Relaxed surfaces of YZn11 (I41/amd)

Miller indices refer to the conventional cell with roughly a = 10.5 Å, c = 6.8 Å. A slab's termination, or an adsorbate's site, needn't be the most stable one. Unless it was free, the lattice is the bulk crystal's, which may come from another functional.

A (110) slab with Zn62 beyond the crystal's formula (4 Y and 106 Zn atoms), relaxed in r2SCAN:
110
Lattice="8.1025 0 0 2.5516 12.2104 0 0 0 32.5107" pbc="T T F"
Zn 4.971 0.096 8.287
Zn 3.022 9.072 8.285
Zn 2.904 1.385 8.51
Zn 5.095 2.653 8.461
Zn 2.897 6.512 8.46
Zn 5.088 7.779 8.505
Zn 2.929 3.943 8.638
Zn 5.064 5.223 8.638
Zn 9.322 10.687 8.601
Zn 7.096 1.162 8.906
Zn 9.001 8.003 8.908
Zn 0.975 2.638 9.295
Zn 7.019 6.527 9.291
Zn 7.025 9.466 9.297
Zn 3.518 11.903 9.295
Zn 6.919 3.815 9.77
Zn 9.177 5.351 9.774
Zn 4.51 9.669 10.14
Zn 6.034 11.7 10.139
Zn 5.289 1.425 10.871
Zn 2.702 7.732 10.872
Zn 8.073 1.212 11.319
Zn 2.598 1.779 11.276
Zn 5.391 7.379 11.275
Zn 8.02 7.947 11.32
Zn 0.988 3.657 11.833
Zn 7.002 5.502 11.832
Zn 6.431 9.805 11.941
Zn 4.111 11.564 11.94
Zn 6.654 3.036 12.429
Zn 1.336 6.123 12.433
Zn 3.945 0.062 12.66
Zn 4.046 9.097 12.66
Zn 6.462 0.581 13.148
Zn 4.231 2.519 13.136
Zn 3.76 6.639 13.137
Zn 9.632 8.578 13.149
Zn 2.638 4.376 13.739
Zn 5.352 4.782 13.739
Zn 8.008 10.498 13.766
Zn 2.534 10.871 13.766
Y 1.322 1.525 14.334
Zn 8.046 4.579 14.333
Y 6.669 7.633 14.334
Zn 5.271 10.684 14.428
Zn 6.41 2.414 15.001
Zn 1.581 6.744 15.002
Zn 4.348 0.711 15.084
Zn 3.642 8.447 15.084
Zn 3.973 3.146 15.675
Zn 4.018 6.012 15.676
Zn 9.317 9.214 15.653
Zn 9.327 12.155 15.653
Zn 1.97 4.579 16.255
Zn 6.021 4.579 16.255
Zn 3.245 10.684 16.255
Zn 7.297 10.684 16.255
Zn 8.024 3.146 16.835
Zn 8.069 6.012 16.836
Zn 5.266 9.213 16.858
Zn 5.276 12.155 16.857
Zn 0.297 0.711 17.427
Zn 7.693 8.447 17.427
Zn 2.359 2.414 17.509
Zn 5.632 6.743 17.51
Zn 9.322 10.684 18.083
Y 5.373 1.525 18.177
Zn 3.995 4.579 18.178
Y 2.617 7.633 18.177
Zn 3.957 10.497 18.745
Zn 6.586 10.87 18.744
Zn 6.69 4.376 18.771
Zn 1.301 4.782 18.771
Zn 2.41 0.58 19.362
Zn 8.282 2.519 19.374
Zn 7.811 6.639 19.375
Zn 5.58 8.577 19.363
Zn 7.996 0.061 19.85
Zn 8.097 9.096 19.85
Zn 2.604 3.035 20.078
Zn 5.388 6.122 20.081
Zn 2.38 9.805 20.571
Zn 8.162 11.563 20.569
Zn 5.04 3.656 20.679
Zn 2.951 5.5 20.677
Zn 4.021 1.211 21.191
Zn 6.65 1.779 21.236
Zn 9.444 7.378 21.235
Zn 3.969 7.946 21.192
Zn 1.237 1.426 21.639
Zn 6.753 7.733 21.64
Zn 8.559 9.668 22.371
Zn 10.084 11.699 22.37
Zn 2.864 3.807 22.737
Zn 5.123 5.343 22.74
Zn 5.023 2.631 23.22
Zn 2.965 6.519 23.216
Zn 2.973 9.465 23.215
Zn 7.568 11.902 23.213
Zn 3.041 1.155 23.603
Zn 4.946 7.996 23.605
Zn 6.978 3.935 23.873
Zn 9.113 5.215 23.873
Zn 5.272 10.681 23.91
Zn 6.954 1.379 24.006
Zn 6.946 6.505 24.05
Zn 9.138 7.773 24.001
Zn 1.043 2.646 24.051
Zn 0.917 0.086 24.226
Zn 7.071 9.062 24.224

A (110) slab with Zn12 beyond the crystal's formula (6 Y and 78 Zn atoms), relaxed in r2SCAN:
84
Lattice="6.7065 0 0 0 14.7522 0 0 0 28.8226" pbc="T T F"
Zn 5.625 0.509 8.224
Zn 6.111 3.179 8.224
Zn 1.326 1.442 8.453
Zn 3.704 2.246 8.453
Zn 1.765 3.972 8.581
Zn 3.265 14.468 8.581
Zn 6.49 5.506 9.111
Zn 0.3 8.106 9.098
Zn 4.729 10.334 9.098
Zn 5.246 12.935 9.111
Zn 2.224 6.466 9.348
Zn 2.806 11.974 9.348
Zn 4.087 4.566 9.458
Zn 0.943 13.874 9.458
Zn 4.628 7.166 9.868
Zn 0.402 11.274 9.868
Zn 2.515 1.844 10.756
Y 5.868 1.844 10.901
Y 2.515 9.22 10.944
Zn 5.868 9.22 11.038
Zn 1.195 4.327 11.181
Zn 3.835 14.114 11.181
Zn 0.532 6.844 11.462
Zn 4.497 11.596 11.462
Zn 5.495 4.96 11.72
Zn 6.241 13.48 11.72
Zn 2.941 6.184 11.897
Zn 2.089 12.256 11.897
Zn 3.394 3.724 12.357
Zn 1.636 14.716 12.357
Zn 5.053 7.324 12.667
Zn 6.683 11.117 12.667
Zn 3.801 1.204 13.032
Zn 1.229 2.484 13.032
Zn 0.482 8.618 13.307
Zn 4.548 9.822 13.307
Zn 6.23 0.496 13.664
Zn 5.506 3.192 13.664
Zn 2.867 7.893 13.887
Zn 2.163 10.547 13.887
Y 0.815 5.532 14.411
Zn 4.114 5.532 14.411
Zn 0.916 12.908 14.411
Y 4.215 12.908 14.411
Zn 2.163 0.517 14.936
Zn 2.867 3.171 14.936
Zn 5.506 7.873 15.159
Zn 6.23 10.568 15.159
Zn 4.548 1.242 15.515
Zn 0.482 2.446 15.515
Zn 1.229 8.58 15.79
Zn 3.801 9.86 15.79
Zn 5.053 3.741 16.156
Zn 6.683 14.7 16.156
Zn 3.394 7.34 16.466
Zn 1.636 11.101 16.466
Zn 2.941 4.88 16.926
Zn 2.089 13.56 16.926
Zn 5.495 6.104 17.102
Zn 6.241 12.336 17.102
Zn 0.532 4.22 17.36
Zn 4.497 14.22 17.36
Zn 1.195 6.738 17.641
Zn 3.835 11.703 17.641
Zn 5.868 1.844 17.785
Y 2.515 1.844 17.879
Y 5.868 9.22 17.922
Zn 2.515 9.22 18.067
Zn 4.628 3.898 18.954
Zn 0.402 14.542 18.954
Zn 4.087 6.498 19.364
Zn 0.943 11.942 19.364
Zn 2.224 4.598 19.474
Zn 2.806 13.842 19.474
Zn 4.729 0.73 19.724
Zn 0.3 2.958 19.724
Zn 6.49 5.558 19.712
Zn 5.246 12.882 19.712
Zn 1.765 7.092 20.242
Zn 3.265 11.348 20.242
Zn 3.704 8.819 20.37
Zn 1.326 9.622 20.37
Zn 6.111 7.885 20.599
Zn 5.625 10.555 20.599

A (110) slab with Zn62 beyond the crystal's formula (4 Y and 106 Zn atoms), relaxed in r2SCAN:
110
Lattice="6.7065 0 0 0 14.7522 0 0 0 32.5107" pbc="T T F"
Zn 5.733 3.77 8.207
Zn 0.852 5.225 8.423
Zn 5.5 12.448 8.44
Zn 3.074 13.273 8.364
Zn 3.287 4.548 8.536
Zn 1.234 11.635 8.49
Zn 0.654 14.081 8.601
Zn 4.926 0.102 8.676
Zn 5.158 6.193 8.754
Zn 3.647 10.865 8.758
Zn 2.512 6.893 8.91
Zn 6.065 10.086 9.081
Zn 0.099 1.655 9.19
Zn 1.763 9.316 9.176
Zn 4.226 2.401 9.449
Zn 4.225 8.489 9.463
Zn 2.544 0.589 9.741
Zn 6.678 7.724 9.974
Zn 1.848 3.202 10.097
Zn 4.146 12.901 10.797
Zn 0.905 5.514 10.982
Zn 5.404 0.634 11.24
Zn 6.091 3.215 11.236
Zn 2.919 10.472 11.29
Zn 2.399 7.888 11.411
Zn 0.508 9.8 11.76
Zn 1.1 1.208 11.856
Zn 3.711 2.522 11.969
Zn 4.756 8.635 11.982
Zn 3.287 0.01 12.442
Zn 5.075 11.087 12.456
Zn 0.134 7.388 12.629
Zn 1.54 3.628 12.674
Zn 2.897 12.28 13.105
Zn 5.52 13.579 13.059
Zn 6.148 4.905 13.163
Zn 2.203 6.11 13.206
Zn 0.499 11.619 13.62
Zn 1.2 14.209 13.736
Zn 3.791 4.219 13.843
Zn 4.58 6.823 13.767
Zn 2.507 1.835 14.411
Y 5.85 1.851 14.384
Y 2.536 9.218 14.373
Zn 5.883 9.227 14.388
Zn 4.546 11.624 14.995
Zn 3.822 14.228 14.976
Zn 1.165 4.219 15.119
Zn 0.511 6.808 15.094
Zn 2.154 12.314 15.596
Zn 6.197 13.557 15.626
Zn 5.496 4.915 15.7
Zn 2.896 6.107 15.693
Zn 0.01 11.087 16.156
Zn 1.677 0 16.255
Zn 5.03 7.376 16.255
Zn 3.343 3.665 16.354
Zn 0.457 8.645 16.818
Zn 4.564 9.837 16.811
Zn 3.862 1.196 16.885
Zn 1.199 2.438 16.915
Zn 2.842 7.944 17.417
Zn 2.188 10.533 17.392
Zn 6.238 0.524 17.534
Zn 5.514 3.128 17.515
Y 0.818 5.534 18.138
Zn 4.177 5.525 18.122
Zn 0.846 12.917 18.099
Y 4.21 12.901 18.126
Zn 5.48 7.929 18.744
Zn 6.269 10.533 18.667
Zn 2.153 0.543 18.775
Zn 2.854 3.133 18.891
Zn 1.15 8.642 19.305
Zn 3.912 9.847 19.348
Zn 0.457 2.472 19.406
Zn 4.54 1.173 19.452
Zn 1.813 11.124 19.836
Zn 3.219 7.365 19.882
Zn 4.984 3.665 20.055
Zn 0.066 14.742 20.069
Zn 5.304 6.117 20.528
Zn 6.349 12.23 20.541
Zn 2.253 13.544 20.655
Zn 2.846 4.952 20.75
Zn 0.955 6.864 21.1
Zn 0.434 4.28 21.22
Zn 3.969 11.538 21.275
Zn 4.656 14.118 21.271
Zn 2.448 9.238 21.528
Zn 5.914 1.852 21.713
Zn 1.506 11.55 22.414
Zn 3.382 7.028 22.537
Zn 0.81 14.163 22.769
Zn 5.834 6.263 23.047
Zn 5.834 12.351 23.062
Zn 1.59 5.436 23.335
Zn 3.254 13.098 23.321
Zn 3.995 4.666 23.43
Zn 0.841 7.859 23.601
Zn 6.413 3.887 23.753
Zn 4.901 8.559 23.756
Zn 5.134 14.65 23.835
Zn 2.699 0.672 23.91
Zn 2.119 3.117 24.021
Zn 0.066 10.205 23.975
Zn 0.279 1.479 24.147
Zn 4.56 2.304 24.071
Zn 2.501 9.528 24.087
Zn 4.327 10.983 24.304

A (110) slab with Zn10 beyond the crystal's formula (6 Y and 76 Zn atoms), relaxed in r2SCAN:
82
Lattice="6.7065 0 0 0 14.7522 0 0 0 28.8226" pbc="T T F"
Zn 3.887 6.829 8.243
Zn 4.395 4.23 8.25
Zn 1.991 5.111 8.46
Zn 6.316 5.927 8.514
Zn 1.527 7.59 8.639
Zn 0.065 3.449 8.661
Zn 5.841 8.337 9.086
Zn 3.473 9.116 9.169
Zn 5.323 14.202 9.177
Zn 4.798 1.995 9.288
Zn 0.557 0.997 9.401
Zn 1.067 9.975 9.475
Zn 2.369 2.899 9.678
Zn 2.952 0.295 9.904
Zn 5.406 10.775 9.929
Zn 0.855 5.473 10.827
Zn 4.076 12.835 10.768
Y 0.808 12.921 10.891
Y 4.195 5.48 10.968
Zn 2.854 10.574 11.173
Zn 6.275 3.086 11.295
Zn 2.188 7.931 11.27
Zn 5.634 0.586 11.545
Zn 4.612 8.607 11.673
Zn 1.324 1.25 11.926
Zn 3.859 2.416 11.869
Zn 0.465 9.832 11.985
Zn 6.689 7.377 12.427
Zn 1.741 3.665 12.528
Zn 3.371 14.731 12.546
Zn 4.987 10.985 12.567
Zn 2.154 6.162 13.143
Zn 2.856 12.261 13.141
Zn 6.263 4.887 13.163
Zn 5.463 13.465 13.18
Zn 4.568 6.872 13.737
Zn 3.857 4.198 13.809
Zn 0.461 11.617 13.791
Zn 1.165 14.219 13.782
Y 2.541 9.201 14.317
Zn 2.543 1.856 14.425
Zn 5.896 9.208 14.398
Y 5.894 1.864 14.506
Zn 0.503 6.866 15.014
Zn 4.518 11.597 15.041
Zn 3.814 14.199 15.031
Zn 1.214 4.192 15.085
Zn 2.11 12.351 15.643
Zn 5.507 4.902 15.68
Zn 2.91 6.177 15.66
Zn 6.21 13.555 15.681
Zn 1.634 0.079 16.256
Zn 5.094 7.399 16.294
Zn 0.018 11.085 16.277
Zn 3.336 3.688 16.396
Zn 3.818 1.232 16.837
Zn 4.678 9.814 16.897
Zn 0.506 8.648 16.953
Zn 1.259 2.457 17.15
Zn 2.281 10.478 17.277
Zn 2.922 7.979 17.527
Zn 6.207 0.49 17.65
Zn 5.541 3.133 17.553
Y 0.842 5.584 17.854
Y 4.161 12.895 17.932
Zn 4.208 5.592 17.996
Zn 0.723 12.981 18.054
Zn 2.053 0.289 18.894
Zn 6.305 10.769 18.919
Zn 5.722 8.165 19.145
Zn 4.42 1.089 19.347
Zn 3.911 10.067 19.422
Zn 1.444 9.069 19.534
Zn 1.969 11.615 19.646
Zn 0.12 1.949 19.653
Zn 2.488 2.727 19.736
Zn 4.881 3.474 20.184
Zn 3.418 7.616 20.161
Zn 2.963 5.137 20.308
Zn 5.344 5.953 20.363
Zn 0.534 4.235 20.58
Zn 1.042 6.834 20.572

A (110) slab with Zn32 beyond the crystal's formula (2 Y and 54 Zn atoms), relaxed in r2SCAN:
56
Lattice="6.7065 0 0 3.3532 7.3761 0 0 0 32.5107" pbc="T T F"
Zn 4.402 4.342 8.147
Zn 3.981 6.723 8.147
Zn 8.715 5.037 8.183
Zn 6.375 6.027 8.183
Zn 5.02 0.053 8.709
Zn 6.716 3.635 8.709
Zn 7.104 1.331 9.476
Zn 4.633 2.357 9.476
Zn 2.798 0.528 9.889
Zn 2.232 3.16 9.889
Zn 7.545 5.532 10.742
Zn 5.522 0.557 11.327
Zn 6.214 3.131 11.327
Zn 1.242 1.2 11.932
Zn 3.788 2.488 11.932
Zn 8.356 3.714 12.517
Zn 6.734 7.351 12.517
Zn 6.195 4.902 13.116
Zn 8.894 6.162 13.116
Zn 3.808 4.248 13.771
Zn 4.575 6.816 13.771
Zn 2.515 1.844 14.363
Y 5.868 1.844 14.361
Zn 7.895 4.238 15.033
Zn 7.194 6.826 15.033
Zn 5.513 4.918 15.661
Zn 2.871 6.146 15.661
Zn 1.677 0 16.255
Zn 3.353 3.688 16.255
Zn 3.836 1.23 16.849
Zn 1.194 2.458 16.849
Zn 6.219 0.55 17.477
Zn 5.518 3.138 17.477
Zn 4.192 5.532 18.148
Y 7.545 5.532 18.149
Zn 2.131 0.56 18.739
Zn 2.899 3.128 18.739
Zn 4.519 1.214 19.394
Zn 7.218 2.474 19.394
Zn 6.679 0.026 19.994
Zn 5.057 3.663 19.994
Zn 2.918 4.888 20.579
Zn 5.465 6.176 20.579
Zn 7.198 4.245 21.184
Zn 7.891 6.819 21.184
Zn 5.868 1.844 21.769
Zn 4.475 4.216 22.622
Zn 3.908 6.848 22.622
Zn 8.78 5.02 23.035
Zn 6.309 6.045 23.035
Zn 6.697 3.741 23.802
Zn 8.393 7.323 23.802
Zn 7.038 1.349 24.327
Zn 4.698 2.339 24.327
Zn 2.725 0.654 24.363
Zn 2.305 3.034 24.363

A (110) slab with Zn16 beyond the crystal's formula (8 Y and 104 Zn atoms), relaxed in r2SCAN:
112
Lattice="8.1025 0 0 2.5516 12.2104 0 0 0 32.5107" pbc="T T F"
Zn 2.936 3.898 8.095
Zn 5.054 5.26 8.095
Zn 5.192 2.677 8.315
Zn 2.798 6.481 8.315
Zn 5.259 0.097 8.424
Zn 2.732 9.061 8.424
Zn 3.037 1.401 8.528
Zn 4.954 7.757 8.528
Zn 7.293 1.317 8.818
Zn 8.8 7.841 8.818
Zn 1.14 2.803 9.328
Zn 6.851 6.354 9.328
Zn 6.861 9.291 9.338
Zn 3.681 12.077 9.338
Zn 6.93 3.756 9.815
Zn 9.163 5.402 9.815
Zn 4.363 9.742 10.071
Zn 6.179 11.626 10.071
Y 9.322 10.684 10.719
Zn 5.317 1.568 10.815
Zn 2.674 7.59 10.815
Y 3.995 4.579 10.934
Zn 8.115 1.287 11.316
Zn 2.66 1.734 11.253
Zn 5.331 7.424 11.253
Zn 7.978 7.871 11.316
Zn 1.042 3.625 11.851
Zn 6.948 5.533 11.851
Zn 6.376 9.736 11.953
Zn 4.166 11.632 11.953
Zn 6.69 3.078 12.466
Zn 1.301 6.079 12.466
Zn 4.042 0.012 12.564
Zn 3.948 9.146 12.564
Zn 6.489 0.59 13.137
Zn 9.604 8.568 13.137
Zn 4.249 2.475 13.164
Zn 3.742 6.683 13.164
Zn 2.651 4.359 13.786
Zn 5.34 4.798 13.786
Zn 8.006 10.471 13.771
Zn 2.536 10.897 13.771
Y 1.327 1.525 14.409
Zn 8.047 4.579 14.359
Y 6.664 7.633 14.409
Zn 5.271 10.684 14.376
Zn 4.366 0.68 15.033
Zn 6.411 2.397 14.999
Zn 1.58 6.761 14.999
Zn 3.624 8.478 15.033
Zn 3.977 3.115 15.693
Zn 4.014 6.042 15.693
Zn 9.302 9.212 15.679
Zn 9.343 12.156 15.679
Zn 1.97 4.579 16.255
Zn 6.021 4.579 16.255
Zn 3.245 10.684 16.255
Zn 7.297 10.684 16.255
Zn 8.028 3.115 16.818
Zn 8.065 6.042 16.818
Zn 5.251 9.212 16.832
Zn 5.292 12.156 16.832
Zn 0.315 0.68 17.478
Zn 2.36 2.397 17.512
Zn 5.631 6.761 17.512
Zn 7.675 8.478 17.478
Y 5.378 1.525 18.102
Y 2.612 7.633 18.102
Zn 9.322 10.684 18.134
Zn 3.995 4.579 18.152
Zn 6.702 4.359 18.725
Zn 1.288 4.798 18.725
Zn 3.955 10.471 18.74
Zn 6.588 10.897 18.74
Zn 8.3 2.475 19.347
Zn 7.793 6.683 19.347
Zn 2.438 0.59 19.373
Zn 5.553 8.568 19.373
Zn 8.094 0.012 19.947
Zn 8 9.146 19.947
Zn 2.639 3.078 20.044
Zn 5.352 6.079 20.044
Zn 2.325 9.736 20.557
Zn 8.218 11.632 20.557
Zn 5.094 3.625 20.659
Zn 2.897 5.533 20.659
Zn 4.064 1.287 21.195
Zn 3.927 7.871 21.195
Zn 6.711 1.734 21.258
Zn 9.382 7.424 21.258
Y 8.047 4.579 21.577
Zn 1.266 1.568 21.696
Zn 6.725 7.59 21.696
Y 5.271 10.684 21.791
Zn 8.414 9.742 22.439
Zn 10.23 11.626 22.439
Zn 2.879 3.756 22.696
Zn 5.112 5.402 22.696
Zn 5.191 2.803 23.183
Zn 2.8 6.354 23.183
Zn 2.81 9.291 23.172
Zn 7.732 12.077 23.172
Zn 3.242 1.317 23.693
Zn 4.748 7.841 23.693
Zn 7.088 1.401 23.983
Zn 9.005 7.757 23.983
Zn 1.208 0.097 24.086
Zn 6.783 9.061 24.086
Zn 1.141 2.677 24.196
Zn 6.85 6.481 24.196
Zn 6.988 3.898 24.415
Zn 9.105 5.26 24.415

A (110) slab with Zn8 beyond the crystal's formula (6 Y and 74 Zn atoms), relaxed in r2SCAN:
80
Lattice="6.7065 0 0 0 14.7522 0 0 0 28.8226" pbc="T T F"
Zn 4.447 4.219 8.253
Zn 3.936 6.845 8.253
Zn 2.033 5.133 8.5
Zn 6.35 5.931 8.5
Zn 0.111 3.477 8.681
Zn 1.566 7.587 8.681
Zn 4.863 1.955 9.223
Zn 3.52 9.109 9.223
Zn 2.489 2.805 9.337
Zn 5.894 8.259 9.337
Zn 0.576 1.096 9.498
Zn 1.1 9.968 9.498
Zn 2.938 0.296 9.955
Zn 5.445 10.768 9.955
Zn 4.192 12.908 10.636
Zn 0.838 5.532 10.857
Y 0.838 12.908 10.894
Y 4.192 5.532 10.967
Zn 5.483 0.422 11.161
Zn 2.9 10.642 11.161
Zn 6.187 3.107 11.323
Zn 2.196 7.957 11.323
Zn 3.763 2.409 11.731
Zn 4.62 8.655 11.731
Zn 1.177 1.213 12.01
Zn 0.5 9.851 12.01
Zn 3.348 0.002 12.539
Zn 1.679 3.637 12.525
Zn 6.704 7.427 12.525
Zn 5.035 11.062 12.539
Zn 2.87 12.259 13.142
Zn 5.513 13.558 13.142
Zn 6.249 4.919 13.163
Zn 2.134 6.145 13.163
Zn 3.848 4.176 13.735
Zn 4.535 6.889 13.735
Zn 0.472 11.63 13.817
Zn 1.205 14.187 13.817
Zn 2.515 1.838 14.411
Y 5.868 1.86 14.411
Y 2.515 9.204 14.411
Zn 5.868 9.226 14.411
Zn 4.558 11.63 15.006
Zn 3.825 14.187 15.006
Zn 1.182 4.176 15.088
Zn 0.495 6.889 15.088
Zn 5.488 4.919 15.66
Zn 2.895 6.145 15.66
Zn 2.16 12.259 15.68
Zn 6.223 13.558 15.68
Zn 1.682 0.002 16.284
Zn 3.351 3.637 16.297
Zn 5.032 7.427 16.297
Zn 6.702 11.062 16.284
Zn 3.853 1.213 16.812
Zn 4.53 9.851 16.812
Zn 1.267 2.409 17.091
Zn 0.409 8.655 17.091
Zn 5.549 3.107 17.5
Zn 2.834 7.957 17.5
Zn 6.253 0.422 17.662
Zn 2.13 10.642 17.662
Y 0.838 5.532 17.856
Y 4.192 12.908 17.929
Zn 4.192 5.532 17.965
Zn 0.838 12.908 18.186
Zn 2.092 0.296 18.868
Zn 6.292 10.768 18.868
Zn 4.453 1.096 19.324
Zn 3.93 9.968 19.324
Zn 2.54 2.805 19.485
Zn 5.843 8.259 19.485
Zn 0.167 1.955 19.599
Zn 1.51 9.109 19.599
Zn 4.919 3.477 20.141
Zn 3.464 7.587 20.141
Zn 2.996 5.133 20.323
Zn 5.387 5.931 20.323
Zn 0.582 4.219 20.569
Zn 1.094 6.845 20.569
